Relaxed structures: CdS0.75Te0.25/In0.6875Ga0.3125As on Cd0.25Mg0.75Se(110)

Each layer is strained to the substrate's lattice, and an alloy is one quasirandom cell.

Bulk In0.6875Ga0.3125As, strained in its (110) plane (16 As, 5 Ga and 11 In atoms), relaxed in r2SCAN+rVV10:
32
Lattice="8.4556 0 0 0 11.958 0 0 0 8.3903" pbc="T T T"
As 2.123 10.351 0.949
As 6.352 4.483 1.044
In 8.438 6.048 1.026
In 4.246 6.055 1.029
In 4.247 11.867 1.031
In 8.435 11.872 1.034
As 2.103 4.514 1.051
As 6.33 10.27 1.052
As 4.225 1.443 3.146
As 8.359 7.563 3.144
In 2.11 2.987 3.188
In 6.344 2.977 3.191
As 4.326 7.509 3.247
In 2.117 8.964 3.179
Ga 6.345 8.959 3.183
As 0.001 1.379 3.258
As 2.218 4.637 5.242
As 6.432 10.383 5.245
As 6.244 4.606 5.256
Ga 4.251 6.073 5.26
In 8.442 6.052 5.263
As 2.017 10.464 5.335
In 4.244 11.871 5.261
Ga 8.436 11.877 5.265
As 8.444 1.409 7.234
As 4.228 7.59 7.236
As 4.233 1.473 7.342
In 2.108 2.996 7.301
In 6.344 2.986 7.304
As 0.003 7.644 7.338
Ga 2.11 8.975 7.301
Ga 6.347 8.967 7.308

A superlattice of the two layers (32 As, 32 Cd, 10 Ga, 22 In, 24 S and 8 Te atoms), relaxed in r2SCAN:
128
Lattice="8.4556 0 0 0 11.958 0 0 0 33.9633" pbc="T T T"
Cd 0.005 5.948 1.045
Cd 4.222 5.987 0.975
S 2.12 10.269 0.975
S 6.341 10.264 0.969
Cd 4.225 11.746 1.001
Cd 0.011 11.782 0.953
S 2.114 4.441 1.135
S 6.342 4.452 1.098
Cd 6.347 2.641 2.931
S 0.037 1.272 3.073
S 4.191 1.295 3.059
Cd 2.107 2.786 3.114
S 0.027 7.435 3.13
S 4.208 7.419 3.121
Cd 6.35 8.818 3.148
Cd 2.113 8.868 3.142
Cd 0.148 5.899 5.114
Cd 4.085 5.851 5.115
Cd 4.24 11.776 5.105
S 2.091 4.27 5.199
Te 6.368 4.271 5.176
S 2.079 10.423 5.171
S 6.385 10.405 5.168
Cd 8.452 11.93 5.268
Te 4.203 1.314 7.446
Cd 1.984 3.004 7.429
Te 4.215 7.37 7.443
Cd 2.123 9.185 7.393
Cd 6.341 9.153 7.395
S 0.046 1.312 7.463
Te 0.021 7.381 7.451
Cd 6.497 2.874 7.572
S 2.092 4.307 9.638
S 2.079 10.36 9.637
Cd 0.014 11.836 9.595
S 6.36 4.316 9.651
Cd 4.222 5.743 9.719
Cd 0.002 5.77 9.729
S 6.381 10.353 9.654
Cd 4.222 11.689 9.723
Cd 6.345 2.638 11.561
S 0.03 1.292 11.71
S 4.191 1.315 11.687
Cd 2.099 2.775 11.683
S 0.018 7.398 11.675
S 4.208 7.381 11.698
Cd 2.105 8.842 11.678
Cd 6.351 8.811 11.722
Cd 4.076 5.839 13.726
Cd 0.143 5.877 13.676
S 2.075 10.394 13.725
Cd 4.234 11.731 13.695
S 2.087 4.264 13.763
Te 6.361 4.271 13.793
S 6.378 10.378 13.77
Cd 8.448 11.885 13.879
Te 4.197 1.36 16.002
Cd 1.955 3.068 16.047
Te 4.208 7.434 16.018
Te 0.015 7.461 15.966
Cd 2.122 9.286 16.016
S 0.037 1.301 16.101
Cd 6.33 9.251 16.074
Cd 6.509 2.909 16.223
As 2.076 4.506 18.238
As 6.367 4.471 18.282
As 2.095 10.538 18.277
In 8.443 0.078 18.394
In 4.237 5.968 18.433
In 8.433 6.029 18.383
As 6.351 10.461 18.396
In 4.234 0.001 18.454
As 8.352 7.67 20.398
In 2.106 9.074 20.434
As 4.225 1.614 20.479
In 2.098 3.125 20.458
In 6.348 3.13 20.509
As 4.326 7.62 20.507
Ga 6.352 9.088 20.455
As 8.449 1.546 20.586
In 4.238 0.022 22.546
Ga 8.439 0.02 22.545
As 2.218 4.775 22.516
Ga 4.245 6.22 22.549
In 8.442 6.185 22.543
As 6.429 10.488 22.536
As 6.237 4.754 22.567
As 2.017 10.559 22.612
As 8.445 1.529 24.503
As 4.224 7.72 24.527
As 4.229 1.59 24.623
In 2.109 3.12 24.571
In 6.342 3.103 24.591
As 0.002 7.769 24.624
Ga 2.106 9.103 24.599
Ga 6.346 9.09 24.606
As 2.121 10.478 26.636
In 4.244 0.036 26.709
In 8.436 0.045 26.697
As 2.102 4.628 26.726
As 6.353 4.599 26.726
In 4.245 6.167 26.691
In 8.44 6.166 26.696
As 6.331 10.402 26.729
As 4.222 1.564 28.825
As 8.36 7.682 28.813
As 0.002 1.503 28.914
In 2.11 3.111 28.875
In 6.344 3.097 28.876
As 4.325 7.63 28.898
In 2.116 9.089 28.867
Ga 6.346 9.082 28.851
Ga 8.439 0.059 30.927
As 6.242 4.736 30.94
As 2.219 4.763 30.939
Ga 4.25 6.213 30.915
In 8.443 6.185 30.941
As 6.434 10.511 30.91
In 4.245 0.057 30.955
As 2.019 10.59 31.033
As 8.446 1.508 32.912
In 2.118 3.057 32.944
In 6.337 3.062 32.937
As 4.229 7.667 32.906
Ga 2.098 9.016 32.937
Ga 6.357 9.017 32.909
As 4.235 1.558 33.074
As 8.455 7.696 33.062
